Relaxed structures: GaTi on amorphous ZrO2

The learned potential PET-MAD made the oxide and the electrode by melting and quenching. DFT then relaxed the atoms toward forces of 0.1 eV/Å.

A periodic stack of oxide and electrode (Ga33O84Ti33Zr42), relaxed in r2SCAN:
192
Lattice="10.5 0 0 0 10.5 0 0 0 25.4824" pbc="T T T"
O 6.703 5.284 0.1
Zr 4.295 9.265 0.062
Zr 3.269 2.406 0.266
Zr 1.062 6.107 0.324
O 3.343 7.268 0.377
Zr 9.295 9.364 0.824
Zr 9.959 2.41 0.873
O 3.3 0.298 1.015
O 7.965 7.692 0.993
O 0.476 4.268 1.088
O 0.222 7.77 1.204
Zr 6.735 1.099 1.253
O 0.124 0.389 1.398
O 5.111 2.657 1.402
O 7.879 2.876 1.525
O 5.234 8.492 1.718
O 4.838 5.552 1.876
Zr 6.68 4.517 2.028
O 7.721 9.966 2.006
O 2.478 2.455 2.186
O 2.027 5.985 2.224
O 2.443 8.76 2.395
Zr 1.858 0.173 2.481
Zr 3.811 7.194 2.684
Zr 7.036 8.12 2.782
O 10.25 2.62 2.979
O 7.561 6.02 3.021
Zr 1.248 4.087 3.144
O 5.86 0.898 3.199
Zr 0.768 7.619 3.269
Zr 4.323 2.422 3.418
O 9.093 8.047 3.495
O 0.018 5.644 3.687
O 5.891 3.788 3.839
O 0.582 9.692 3.898
O 2.957 0.781 4.126
O 5.38 7.591 4.051
O 8.583 0.689 4.239
O 3.104 3.94 4.188
O 2.502 7.241 4.406
Zr 8.868 6.191 4.704
Zr 6.601 0.605 5.045
Zr 9.475 2.392 4.988
O 8.538 4.208 4.971
O 7.431 9.088 5.106
O 0.834 3.314 5.185
Zr 9.537 9.58 5.184
O 4.836 1.898 5.428
O 10.458 7.572 5.5
O 7.05 6.16 5.731
Zr 6.467 4.025 5.825
Zr 3.451 0.339 6.004
O 7.431 2.214 5.963
Zr 5.867 7.798 6.079
O 5.18 9.851 6.06
Zr 2.639 3.621 6.175
O 9.977 0.823 6.359
Zr 2.025 7.295 6.356
O 4.564 4.324 6.593
O 4.123 7.097 6.652
O 2.168 9.38 6.733
O 2.131 5.385 6.906
O 2.635 1.793 7.16
Ti 4.087 5.596 8.064
Ga 9.879 1.014 8.326
Ga 6.856 5.237 8.476
Ti 1.623 9.312 8.576
Ga 9.351 4.455 8.75
Ga 0.326 6.871 8.763
Ga 9.351 9.001 8.836
Ga 6.924 8.403 8.909
Ti 2.009 1.676 9.017
Ga 7.572 2.528 9.118
Ga 1.505 4.343 9.215
Ga 3.515 7.892 9.627
Ga 5.339 3.712 9.71
Ga 8.344 6.525 9.991
Ti 7.864 0.327 10.272
Ga 3.147 0.062 10.598
Ti 5.577 6.491 10.629
Ti 0.211 0.117 10.664
Ti 10.18 2.648 10.676
Ga 5.494 9.383 10.809
Ti 3.098 3.412 10.991
Ga 0.939 7.982 11.013
Ti 10.496 5.364 11.179
Ti 7.928 4.083 11.3
Ti 5.497 1.67 11.404
Ga 2.795 6.077 11.437
Ti 8.756 8.659 11.596
Ga 5.346 4.342 12.212
Ti 1.746 1.41 12.623
Ti 8.345 6.443 12.633
Ti 3.177 8.494 12.596
Ga 6.908 10.206 12.828
Ti 9.108 1.129 12.856
Ga 5.971 7.687 12.912
Ga 1.627 4.152 13.122
Ga 0.38 9.557 13.214
Ga 4.255 0.266 13.293
Ti 0.752 6.853 13.398
Ga 6.969 2.795 13.57
Ti 9.551 4.054 13.585
Ti 3.988 2.831 13.862
Ti 3.834 5.833 13.927
Ti 6.651 5.435 14.217
Ti 8.329 8.675 14.46
Ti 4.91 8.676 15.037
Ti 2.431 10.355 15.016
Ti 6.159 0.758 15.093
Ga 9.254 6.313 15.177
Ti 1.215 2.428 15.251
Ga 2.479 7.594 15.284
Ga 10.282 0.177 15.493
Ga 8.468 2.049 15.637
Ti 1.213 5.294 15.614
Ti 5.944 3.422 16.158
Ga 3.43 4.124 16.199
Ga 6.98 7.013 16.242
Ga 3.947 1.6 16.313
Ga 9.538 4.099 16.402
Ti 0.068 8.281 16.65
Ga 8.15 9.963 16.726
Ti 4.526 6.509 16.872
Ga 2.982 8.921 17.372
Ga 1.28 3.564 17.636
Ti 5.87 8.919 17.645
Ti 1.48 0.645 17.68
Ti 6.58 1.267 17.767
O 6.416 3.255 18.172
O 10.031 7.637 18.31
O 4.509 5.587 18.702
O 5.448 0.005 18.793
O 3.018 1.736 18.964
Zr 4.468 3.364 19.167
O 8.269 5.394 19.155
Zr 6.466 6.367 19.24
O 6.89 8.33 19.229
Zr 10.322 5.597 19.277
O 7.73 1.411 19.454
O 0.932 0.463 19.583
O 1.368 6.852 19.615
Zr 0.473 8.903 19.704
Zr 8.026 3.365 19.781
O 10.057 3.393 19.842
Zr 3.323 6.963 19.791
Zr 3.673 0.028 19.956
Zr 7.095 10.144 20.221
Zr 1.415 2.542 20.257
O 9.046 9.459 20.376
O 2.907 4.015 20.498
O 6.199 4.376 20.503
O 5.075 1.829 20.552
O 5.24 7.044 20.746
O 2.643 8.849 20.703
O 10.163 5.608 21.293
O 5.237 9.849 21.443
O 2.71 1.075 21.645
O 2.942 6.474 21.741
O 0.305 8.386 21.806
O 8.274 3.267 21.923
O 7.562 0.266 22.206
Zr 4.853 1.314 22.523
O 1.158 3.397 22.456
Zr 6.26 4.224 22.512
Zr 5.459 7.906 22.539
Zr 9.143 9.335 22.451
O 4.348 3.338 22.562
Zr 2.831 4.646 22.618
O 7.472 8.062 22.569
O 10.039 0.721 22.82
Zr 2.025 8.039 22.791
Zr 9.701 4.703 22.964
O 7.757 5.477 23.094
O 4.969 5.737 23.165
Zr 1.508 1.036 23.406
Zr 8.33 1.733 23.475
O 6.375 2.372 23.528
O 3.871 8.764 23.491
O 1.704 6.244 23.844
O 1.494 9.659 23.946
O 3.555 1.26 24.087
O 9.428 3.16 24.404
O 9.126 8.727 24.428
O 9.751 5.969 24.632
Zr 7.873 6.96 24.588
O 5.834 7.635 24.635
O 3.328 4.329 24.931
O 1.301 2.05 25.159
O 5.789 0.09 25.301
Zr 4.729 5.891 25.287
O 8.517 0.882 25.412

A periodic stack of oxide and electrode (Ga33O84Ti33Zr42), relaxed in r2SCAN:
192
Lattice="10.5 0 0 0 10.5 0 0 0 25.047" pbc="T T T"
Zr 7.404 5.259 0.039
Zr 7.293 0.666 0.117
O 8.807 6.891 0.182
O 8.443 9.451 0.253
Zr 2.239 3.097 0.41
Zr 9.568 2.836 0.826
O 2.835 1.164 0.865
O 0.685 4.444 1.127
O 5.574 1.249 1.194
O 3.458 6.573 1.227
O 8.616 4.454 1.603
O 0.713 7.01 1.579
Zr 2.533 8.429 1.647
Zr 9.6 8.426 1.57
O 0.602 1.967 1.719
O 8.218 1.538 1.753
O 0.865 9.6 1.754
O 6.141 5.127 1.931
O 3.569 3.434 2.046
O 4.022 9.818 2.091
Zr 4.066 1.522 2.537
Zr 4.255 5.386 2.669
O 8.754 7.033 2.901
Zr 0.403 5.585 3.085
O 9.204 9.72 3.11
Zr 0.517 0.545 3.202
O 6.574 9.552 3.195
Zr 7.639 4.851 3.334
O 6.85 3.073 3.711
O 2.164 4.98 3.665
O 4.838 7.057 3.667
O 2.679 8.451 3.712
Zr 7.594 0.898 3.762
O 2.453 1.027 3.862
O 9.539 1.687 4.135
Zr 4.681 9.225 4.065
O 5.292 1.041 4.216
O 9.572 4.607 4.34
Zr 7.695 8.236 4.307
O 4.586 4.428 4.597
O 0.544 6.921 4.635
O 7.115 6.175 4.723
O 0.762 10.078 5.24
O 8.043 10.109 5.307
Zr 5.738 2.821 5.472
O 5.87 8.368 5.508
O 1.142 2.728 5.579
Zr 2.604 4.241 5.62
Zr 2.074 8.005 5.599
Zr 5.331 6.335 5.726
O 7.545 2.063 5.823
O 3.265 6.402 5.757
Zr 9.487 2.767 5.912
O 3.552 9.757 5.94
O 8.714 7.824 6.032
Zr 2.151 0.948 6.094
O 3.744 2.474 6.282
Zr 9.854 6.168 6.292
Zr 9.633 9.654 6.471
O 6.084 4.487 6.623
O 1.108 5.198 6.686
O 8.73 4.514 6.811
O 0.505 8.07 6.916
O 9.871 1.152 7.123
Ti 4.339 9.598 7.836
Ti 7.237 4.851 8.086
Ti 3.61 2.602 8.292
Ti 1.677 4.951 8.528
Ga 5.893 7.35 8.455
Ga 3.273 7.344 8.58
Ti 0.998 8.524 8.717
Ga 4.218 5.051 8.756
Ga 2.3 0.336 9.062
Ga 6.975 0.535 9.085
Ti 9.844 0.723 9.082
Ga 1.125 2.551 9.222
Ga 9.995 6.359 9.284
Ga 8.731 8.813 9.268
Ga 8.12 2.837 9.499
Ga 5.617 3.445 10.075
Ga 7.612 6.597 10.104
Ti 4.72 0.881 10.334
Ti 10.151 4.161 10.721
Ti 1.848 6.587 10.745
Ga 3.563 8.895 10.675
Ti 6.354 9.055 10.833
Ti 2.755 3.754 10.938
Ti 4.995 6.219 10.984
Ga 0.934 9.604 11.098
Ga 8.82 9.994 11.561
Ga 0.335 1.843 11.765
Ti 7.511 4.494 11.768
Ti 9.697 7.555 11.773
Ti 7.699 1.731 11.88
Ti 2.789 0.752 12.394
Ga 7.098 7.169 12.534
Ti 4.687 3.045 12.553
Ga 5.555 0.432 12.915
Ga 0.467 5.574 12.857
Ga 3.279 5.655 12.93
Ti 1.854 8.068 13.111
Ti 4.686 8.32 13.066
Ti 9.436 3.465 13.404
Ti 0.176 10.333 13.512
Ti 1.899 3.342 13.575
Ga 5.832 5.306 13.569
Ti 7.577 9.376 13.832
Ga 8.723 1.213 14.401
Ti 6.583 2.683 14.359
Ga 10.038 7.999 14.452
Ti 8.343 5.927 14.615
Ga 2.643 9.988 14.722
Ga 3.802 1.742 14.892
Ga 4.031 4.334 15.2
Ti 1.706 5.899 15.209
Ti 0.748 1.823 15.279
Ga 6.123 7.481 15.394
Ga 3.555 7.64 15.487
Ga 10.299 4.258 15.719
Ga 6.538 4.799 16.188
Ti 4.982 9.814 16.225
Ga 7.22 0.537 16.344
Ga 9.771 0.09 16.606
Ga 10.095 6.601 16.55
Ti 8.167 8.445 16.55
Ti 1.285 8.629 16.565
Ti 8.47 2.819 16.763
Ti 2.115 3.563 16.919
Ti 5.297 2.651 17.024
Ga 1.858 0.672 17.206
O 3.654 3.247 18.019
O 4.619 9.708 18.074
Zr 2.837 6.267 18.268
O 8.056 8.201 18.447
O 1.515 4.656 18.493
O 8.666 3.172 18.695
O 1.802 8.02 18.727
O 5.873 2.466 18.838
Zr 10.07 8.313 18.879
Zr 6.142 8.643 19.028
O 4.558 7.067 19.139
Zr 10.286 4.258 19.417
Zr 2.963 9.713 19.438
O 9.848 10.186 19.513
O 9.918 6.209 19.595
O 2.931 1.236 20.039
Zr 4.136 3.047 19.954
Zr 7.237 2.993 20.228
O 7.029 10.147 20.238
O 3.316 5.09 20.302
O 6.833 7.041 20.495
O 4.618 9.28 20.579
O 5.794 4.337 20.855
O 0.721 3.482 21.105
O 8.719 4.338 21.125
Zr 4.958 6.399 21.14
O 1.811 9.629 21.197
Zr 8.954 10.348 21.221
O 5.546 1.866 21.254
Zr 8.583 6.416 21.3
O 9.696 8.252 21.364
O 8.273 1.821 21.493
Zr 2.042 1.224 21.929
O 3.243 3.022 21.879
Zr 5.722 10.376 21.858
O 0.02 0.896 22.144
O 2.837 6.971 22.101
Zr 2.245 4.854 22.173
Zr 1.092 8.015 22.297
O 0.367 5.978 22.419
Zr 9.723 2.875 22.632
O 7.527 9.645 22.696
O 5.317 7.82 22.754
O 3.56 0.359 22.901
O 4.434 5.215 22.853
Zr 5.196 3.133 23.016
O 7.755 6.359 23.064
O 5.877 1.14 23.654
O 1.139 2.72 23.67
O 6.783 3.781 23.995
Zr 7.209 8.144 24.095
O 9.456 4.335 24.175
O 2.233 5.35 24.214
Zr 4.054 6.858 24.181
O 0.644 7.978 24.168
O 8.852 1.787 24.264
O 3.923 2.978 24.437
Zr 0.253 5.95 24.668
Zr 4.26 0.144 24.847
O 3.293 8.731 24.764
O 5.943 9.48 24.937
O 5.945 6.695 24.973

A periodic stack of oxide and electrode (Ga33O84Ti33Zr42), relaxed in r2SCAN:
192
Lattice="10.5 0 0 0 10.5 0 0 0 24.8422" pbc="T T T"
Zr 4.512 0.908 0.044
O 3.003 2.603 0.206
O 9.439 3.905 0.18
Zr 3.799 4.648 0.381
O 1.565 8.551 0.366
O 5.733 2.425 0.611
Zr 7.352 9.631 0.562
O 0.671 1.163 0.677
O 5.643 5.454 0.809
O 2.71 6.259 1.042
O 9.582 9.322 0.961
O 8.156 1.046 1.121
O 3.124 0.093 1.16
O 8.096 6.12 1.405
O 5.794 0.074 1.664
O 1.01 3.665 1.653
O 0.134 6.281 1.745
O 4.862 8.058 1.761
Zr 3.023 8.504 1.938
O 7.555 3.581 1.955
Zr 2.371 2.079 2.125
Zr 9.903 0.552 2.314
O 3.482 4.073 2.347
Zr 9.476 4.359 2.252
O 7.501 8.55 2.306
Zr 6.26 2.01 2.643
Zr 6.493 5.553 2.725
Zr 9.32 7.626 2.686
Zr 1.903 5.333 2.879
O 1.376 0.489 3.112
O 9.661 2.388 3.126
O 4.218 1.759 3.319
O 2.158 7.31 3.414
Zr 5.801 9.13 3.354
O 8.424 5.756 3.642
O 3.843 9.51 3.63
O 9.693 9.527 3.553
O 6.933 0.521 3.831
O 5.791 3.888 3.756
O 0.192 4.656 4.001
O 5.947 7.024 4.079
O 2.036 2.692 4.186
O 10.076 7.459 4.643
Zr 2.783 0.423 4.679
O 2.993 5.239 4.663
Zr 4.002 3.495 4.781
Zr 0.028 2.573 5.104
O 9.275 0.929 5.345
O 1.934 9.106 5.304
Zr 9.414 5.741 5.529
O 6.114 9.24 5.476
Zr 10.427 9.568 5.54
Zr 2.309 7.089 5.579
O 8.958 3.741 5.817
Zr 7.396 0.372 5.87
O 1.149 0.85 5.878
O 3.614 1.76 6.047
O 6.552 2.139 6.039
O 7.401 5.844 6.198
Zr 6.008 7.354 6.171
O 0.857 5.641 6.32
O 4.102 7.268 6.361
O 8.606 9.222 6.511
O 4.944 4.265 6.583
Zr 7.072 3.83 6.851
O 0.824 2.991 7.06
Ti 2.285 1.822 7.418
Ti 1.158 4.636 7.847
Ga 0.764 7.973 7.827
Ti 4.057 4.242 8.242
Ti 8.871 9.09 8.39
Ga 8.607 1.429 8.827
Ga 9.433 6.438 8.904
Ga 2.677 6.593 8.873
Ga 0.835 10.455 8.917
Ga 6.377 10.394 8.985
Ga 3.452 10.323 9.051
Ga 7.004 7.518 9.274
Ga 6.093 2.559 9.519
Ti 8.402 3.968 9.666
Ga 5.567 5.674 9.823
Ga 3.468 2.247 9.891
Ti 1.036 8.097 10.409
Ga 10.492 2.413 10.542
Ti 0.43 5.062 10.546
Ga 3.751 8.377 10.797
Ti 9.658 10.246 10.896
Ga 7.209 9.38 11.208
Ti 3.26 5.821 11.255
Ti 9.007 7.347 11.43
Ti 4.878 0.256 11.458
Ti 1.95 0.467 11.541
Ti 7.78 2.023 11.688
Ti 5.185 3.722 11.719
Ga 2.192 3.431 11.83
Ga 7.583 4.983 11.938
Ti 5.923 7.135 12.151
Ga 0.958 6.522 12.488
Ga 0.402 8.992 12.767
Ti 9.902 4.037 12.851
Ga 9.907 1.057 13.113
Ti 3.022 8.129 13.364
Ga 5.94 1.508 13.514
Ga 4.349 5.633 13.707
Ti 8.29 9.285 13.725
Ga 5.563 9.38 13.706
Ga 3.378 0.336 13.813
Ga 1.462 2.181 13.954
Ti 3.895 3.045 13.996
Ga 8.034 6.666 14.016
Ti 6.523 4.209 14.295
Ti 1.709 4.881 14.284
Ga 8.244 2.297 14.46
Ti 0.19 7.332 14.825
Ti 0.956 10.157 15.022
Ti 5.657 7.37 15.266
Ga 9.384 4.822 15.373
Ga 2.903 6.821 15.844
Ga 3.76 9.206 15.889
Ga 8.936 0.279 15.954
Ga 5.538 2.135 15.996
Ti 0 2.479 16.091
Ga 2.371 3.395 16.274
Ti 4.641 4.737 16.357
Ga 7.239 5.607 16.496
Ti 8.782 8.117 16.558
Ti 6.466 9.917 16.578
Ti 2.894 0.983 16.882
Ti 7.933 2.867 17.015
Ti 0.858 5.615 16.976
Ti 1.197 8.448 17.228
Ti 6.158 7.526 17.871
O 9.819 2.552 18.008
O 9.972 8.733 18.244
O 4.543 4.617 18.326
Zr 0.052 0.491 18.379
O 1.879 10.098 18.357
O 6.139 9.632 18.51
O 3.861 1.204 18.59
O 7.074 3.126 18.723
Zr 3.236 6.217 18.68
Zr 3.865 9.548 18.704
O 1.475 5.07 18.764
Zr 5.073 2.728 19.068
Zr 7.474 5.056 19.207
O 9.422 5.197 19.175
O 4.625 7.655 19.256
Zr 8.085 9.078 19.371
Zr 0.24 6.762 19.668
O 6.962 7.069 19.689
O 1.113 1.732 19.927
Zr 0.064 3.528 19.864
O 9.181 0.25 19.959
O 1.924 7.842 20.159
O 5.874 1.618 20.691
O 9.274 7.823 20.66
O 3.697 3.13 20.829
O 6.085 4.569 20.762
O 3.666 5.851 20.785
O 3.623 10.167 20.811
O 9.084 2.873 20.95
O 0.742 5.139 21.114
Zr 5.495 6.73 21.117
Zr 2.588 1.462 21.32
O 7.275 9.629 21.362
Zr 8.619 1.099 21.782
Zr 2.503 8.497 21.945
Zr 5.481 10.332 21.959
Zr 2.515 4.781 22.076
O 4.626 8.314 22.095
Zr 5.621 3.158 22.188
O 7.107 6.632 22.354
O 1.596 2.812 22.476
Zr 8.786 8 22.602
O 1.827 10.409 22.705
O 4.295 1.42 22.823
O 7.015 1.637 22.935
O 2.494 6.758 22.988
O 0.445 8.217 22.954
O 4.292 4.391 23.221
O 9.098 9.969 23.204
O 9.611 1.914 23.473
O 6.997 4.109 23.531
O 9.436 6.396 23.797
O 5.758 10.059 23.973
O 1.645 4.769 24.083
Zr 0.424 9.972 24.202
O 7.46 8.012 24.312
Zr 0.705 2.961 24.367
Zr 7.422 5.939 24.352
Zr 0.943 6.701 24.456
Zr 7.877 2.632 24.648

A periodic stack of oxide and electrode (Ga33O84Ti33Zr42), relaxed in r2SCAN:
192
Lattice="10.5 0 0 0 10.5 0 0 0 24.4971" pbc="T T T"
Zr 3.361 9.193 0.028
O 6.002 3.653 0.058
Zr 7.615 5.108 0.142
Zr 7.019 8.476 0.175
O 8.509 2.884 0.331
O 7.887 10.292 0.405
Zr 6.763 1.677 0.453
Zr 4.13 5.737 0.488
O 10.275 1.134 1.126
O 8.205 7.061 1.214
O 3.639 7.607 1.341
O 0.437 3.634 1.361
O 10.403 8.944 1.409
O 2.489 10.346 1.374
O 5.136 1.359 1.674
O 0.397 6.416 1.748
O 3.293 4.09 1.802
O 5.942 8.819 2.003
O 8.013 4.508 2.097
O 5.393 5.909 2.209
O 7.561 1.615 2.44
Zr 9.265 2.772 2.433
Zr 0.901 0.021 2.536
Zr 1.468 4.916 2.647
Zr 3.905 2.383 2.844
Zr 9.491 7.609 2.829
Zr 6.705 10.356 3.162
Zr 4.581 7.633 3.266
O 8.486 9.404 3.312
O 2.223 1.419 3.485
Zr 6.714 5.082 3.513
O 2.829 6.394 3.679
O 10.135 1.312 3.754
O 10.492 3.928 3.769
O 5.255 3.565 3.959
O 8.06 6.541 4.071
O 0.486 9.064 4.058
O 5.094 0.972 4.327
O 0.197 6.44 4.256
O 2.553 3.813 4.392
O 5.889 8.899 4.536
O 3.33 8.827 4.609
O 7.843 3.7 4.665
O 5.436 6.291 4.82
O 7.644 0.733 5.013
Zr 1.063 2.423 5.045
Zr 1.744 7.554 5.087
Zr 9.365 10.205 5.142
Zr 6.397 2.341 5.366
Zr 9.403 5.162 5.357
Zr 3.971 4.813 5.485
O 8.602 8.579 5.915
Zr 4.598 10.048 5.875
Zr 6.932 7.543 5.967
O 0.49 0.658 6.074
O 10.225 3.499 6.22
O 3.058 6.436 6.315
O 5.428 3.746 6.532
O 7.757 5.751 6.513
O 5.624 1.081 6.89
O 5.643 8.762 7.054
Ga 0.189 6.609 7.517
Ga 2.566 3.021 7.644
Ti 1.482 0.617 7.665
Ti 0.105 4.102 7.977
Ti 2.761 5.813 8.083
Ti 5.043 3.609 8.432
Ti 8.197 5.716 8.358
Ga 1.398 8.615 8.444
Ga 8.575 0.271 8.63
Ti 6.1 1.033 8.705
Ga 8.116 3.035 8.849
Ga 8.976 8.165 8.867
Ti 6.233 8.695 8.905
Ga 3.574 10.033 8.941
Ga 5.426 6.067 8.951
Ga 0.074 2.051 9.493
Ga 1.767 4.406 10.014
Ti 2.778 1.775 10.13
Ga 3.432 7.56 10.09
Ti 0.56 6.795 10.174
Ti 10.481 10.08 10.217
Ti 6.876 4.277 10.855
Ga 5.241 2.167 10.956
Ga 8.296 6.503 10.976
Ga 7.61 9.943 11.066
Ga 8.235 1.846 11.23
Ti 9.789 4.099 11.223
Ga 5.742 7.179 11.195
Ti 4.88 9.858 11.202
Ti 4.18 4.809 11.305
Ti 2.065 9.334 11.684
Ga 0.847 1.304 12.026
Ga 9.748 8.299 12.062
Ga 2.111 3.369 12.287
Ga 1.327 5.698 12.427
Ti 3.61 7.24 12.848
Ti 3.64 1.343 12.86
Ti 9.312 0.173 13.231
Ti 6.872 8.572 13.198
Ti 6.462 0.697 13.345
Ti 6.003 5.823 13.333
Ga 5.505 3.256 13.407
Ti 8.965 5.884 13.422
Ga 8.101 3.253 13.556
Ga 4.379 9.548 13.855
Ti 1.083 7.581 14.115
Ga 1.693 10.339 14.117
Ti 0.271 4.075 14.229
Ti 3.417 4.876 14.155
Ga 9.203 8.26 14.563
Ga 2.328 2.505 14.726
Ga 7.174 7.236 15.419
Ga 8.013 10.193 15.515
Ga 0.022 1.498 15.574
Ti 6.79 4.728 15.896
Ti 4.602 6.851 15.904
Ga 2.834 8.793 15.933
Ga 9.062 3.577 16.067
Ga 1.904 6.173 16.093
Ti 6.638 1.86 16.221
Ga 4.488 3.335 16.17
Ti 9.773 6.163 16.242
Ti 5.557 9.507 16.196
Ti 0.21 9.566 16.177
Ti 3.449 0.843 16.296
Ti 1.46 3.649 16.786
O 6.884 5.327 17.739
O 4.718 6.894 17.909
O 0.202 2.842 18.147
O 9.557 6.391 18.109
O 0.115 9.549 18.062
O 2.845 0.852 18.161
O 6.855 1.712 18.198
O 5.958 9.227 18.184
Zr 7.741 10.389 18.434
Zr 6.841 7.202 18.453
O 2.27 3.99 18.643
Zr 0.6 0.981 18.728
Zr 6.837 3.659 18.834
Zr 3.398 5.739 18.888
Zr 0.102 4.712 19.025
Zr 3.996 9.668 19.013
O 4.81 4.131 19.066
O 1.396 6.378 19.227
Zr 3.566 2.48 19.348
Zr 0.091 7.903 19.293
O 8.376 8.538 19.297
O 9.228 0.938 19.574
O 2.301 8.781 19.573
O 8.666 4.135 19.791
O 6.303 6.529 20.244
O 4.423 0.769 20.255
O 1.734 1.601 20.331
O 7.066 10.36 20.687
O 6.529 2.81 20.761
O 3.45 6.302 20.869
O 9.253 6.798 20.904
O 4.616 8.708 20.897
O 0.615 4.525 21.024
O 0.216 8.928 21.022
Zr 8.218 1.599 21.302
O 3.517 3.319 21.258
Zr 8.552 8.765 21.471
Zr 2.302 8.307 21.64
Zr 9.085 4.986 21.687
Zr 5.343 6.864 21.999
Zr 5.354 10.351 22.028
Zr 2.454 1.607 22.229
O 9.385 2.902 22.297
Zr 2.291 5.03 22.265
O 1.155 6.711 22.309
O 9.04 0.041 22.379
Zr 5.473 3.312 22.446
O 7.176 4.887 22.516
O 6.735 8.433 22.494
O 3.08 10.096 22.466
O 6.798 1.498 22.884
O 4.38 1.667 22.979
O 4.373 5.04 22.964
O 3.723 7.59 23.133
O 0.799 0.991 23.308
O 1.786 3.305 23.251
O 9.173 8.2 23.509
O 9.558 5.301 23.759
O 1.34 8.765 23.767
Zr 10.497 2.739 24.065
O 5.267 9.77 24.056
Zr 10.043 10.041 24.131
O 6.045 6.57 24.198
Zr 0.367 6.965 24.261
O 2.15 5.71 24.384
